Relaxed surfaces of Mg2Pd6B (Fm-3m)

Miller indices refer to the conventional cell with roughly a = 8.1 Å. A slab's termination, or an adsorbate's site, needn't be the most stable one. Unless it was free, the lattice is the bulk crystal's, which may come from another functional.

A (111) slab (3 B, 6 Mg and 18 Pd atoms), relaxed in r2SCAN:
27
Lattice="5.6956 0 0 -2.8478 4.9325 0 0 0 26.005" pbc="T T F"
Pd 2.848 0.049 7.199
Pd 1.467 2.442 7.199
Pd 4.229 2.442 7.199
Mg 0 0 7.271
B 0 3.288 8.349
Mg 2.848 1.644 9.507
Pd 0 1.604 9.553
Pd -1.459 4.13 9.553
Pd 1.459 4.13 9.553
Pd 1.388 0.801 11.814
Pd 4.307 0.801 11.814
Mg 0 3.288 11.847
Pd 2.848 3.33 11.814
B 2.848 1.644 13.003
Mg 0 0 14.158
Pd -1.388 2.487 14.191
Pd 1.388 2.487 14.191
Pd 0 4.891 14.191
Mg 2.848 1.644 16.498
Pd 0 1.684 16.452
Pd -1.389 4.09 16.452
Pd 1.389 4.09 16.452
B 0 0 17.656
Mg 0 3.288 18.734
Pd 1.467 0.847 18.806
Pd 4.229 0.847 18.806
Pd 2.848 3.239 18.806

A (100) slab (3 B, 6 Mg and 18 Pd atoms), relaxed in r2SCAN with the first 9 atoms held:
27
Lattice="5.6956 0 0 0 5.6956 0 0 0 24.4395" pbc="T T F"
Mg 2.848 0 11.238
Mg 0 2.848 11.238
Pd 2.848 2.848 11.187
Pd 0 0 11.289
Pd 1.388 1.388 13.252
Pd 4.308 1.388 13.252
B 2.848 2.848 13.252
Pd 1.388 4.308 13.252
Pd 4.308 4.308 13.252
Pd 0 0 7.181
Mg 2.848 0 7.313
Mg 0 2.848 7.313
Pd 2.848 2.848 7.281
B 0 0 9.222
Pd 1.459 1.459 9.212
Pd 4.237 1.459 9.212
Pd 1.459 4.237 9.212
Pd 4.237 4.237 9.212
Pd 0 0 15.21
Mg 2.848 0 15.304
Mg 0 2.848 15.304
Pd 2.848 2.848 15.318
B 0 0 17.276
Pd 1.444 1.444 17.254
Pd 4.251 1.444 17.254
Pd 1.444 4.251 17.254
Pd 4.251 4.251 17.254

A (110) slab (4 B, 8 Mg and 24 Pd atoms), relaxed in r2SCAN:
36
Lattice="5.6956 0 0 0 8.0548 0 0 0 25.7833" pbc="T T F"
Pd 1.49 0 7.302
Pd 4.205 0 7.302
Pd 0 2.075 8.641
Pd 0 5.98 8.641
B 0 0 8.685
Mg 2.848 2.027 8.693
Mg 2.848 6.027 8.693
Pd 1.393 4.027 9.965
Pd 4.302 4.027 9.965
Pd 1.472 0 10.11
Pd 4.224 0 10.11
B 2.848 4.027 11.442
Mg 0 2.02 11.451
Pd 2.848 1.97 11.495
Mg 0 6.035 11.451
Pd 2.848 6.084 11.495
Pd 1.455 0 12.866
Pd 4.241 0 12.866
Pd 1.393 4.027 12.917
Pd 4.303 4.027 12.917
B 0 0 14.342
Mg 2.848 2.007 14.333
Pd 0 2.057 14.288
Pd 0 5.998 14.288
Mg 2.848 6.048 14.333
Pd 1.376 4.027 15.673
Pd 4.32 4.027 15.673
Pd 1.454 0 15.818
Pd 4.241 0 15.818
Mg 0 2 17.091
Pd 2.848 1.952 17.142
B 2.848 4.027 17.099
Mg 0 6.055 17.091
Pd 2.848 6.102 17.142
Pd 1.357 4.027 18.481
Pd 4.338 4.027 18.481

A (331) slab (6 B, 12 Mg and 36 Pd atoms), relaxed in r2SCAN:
54
Lattice="5.6956 0 0 2.8478 12.4133 0 0 0 26.4016" pbc="T T F"
Pd 1.489 0.993 7.315
Pd 4.206 0.993 7.315
Mg 2.848 3.26 8.23
Pd 5.696 3.295 8.17
B 5.696 1.273 8.671
Pd 1.375 5.525 9.043
Pd 4.321 5.525 9.043
Pd 2.848 11.668 9.076
Mg 5.696 11.748 9.126
Pd 2.848 7.907 9.928
Mg 5.696 7.854 9.995
Pd 1.472 1.635 10.054
Pd 4.224 1.635 10.054
B 2.848 5.922 10.413
Pd 4.244 10.089 10.814
Pd 7.147 10.089 10.814
Pd 2.848 3.899 10.942
Mg 5.696 3.934 10.888
Pd 2.848 0.04 11.847
Pd 4.307 6.231 11.844
Pd 7.084 6.231 11.844
Mg 2.848 12.387 11.799
B 5.696 10.432 12.25
Pd 1.457 2.29 12.72
Pd 4.239 2.29 12.72
Mg 2.848 8.482 12.708
Pd 5.696 8.44 12.758
Pd 5.696 4.627 13.644
Mg 2.848 4.585 13.693
Pd 4.239 10.777 13.682
Pd 7.152 10.777 13.682
B 5.696 2.635 14.152
Pd 5.696 0.614 14.554
Mg 2.848 0.68 14.602
Pd 4.307 6.835 14.557
Pd 7.084 6.835 14.557
Mg 5.696 9.132 15.513
Pd 2.848 9.168 15.46
Pd 1.451 2.977 15.588
Pd 4.244 2.977 15.588
B 2.848 7.144 15.989
Pd 4.224 11.431 16.348
Pd 7.168 11.431 16.348
Mg 5.696 5.213 16.406
Pd 2.848 5.16 16.473
Mg 5.696 1.318 17.275
Pd 2.848 1.399 17.325
Pd 4.321 7.542 17.359
Pd 7.071 7.542 17.359
B 5.696 11.794 17.73
Mg 2.848 9.807 18.172
Pd 5.696 9.771 18.232
Pd 4.206 12.074 19.087
Pd 7.185 12.074 19.087
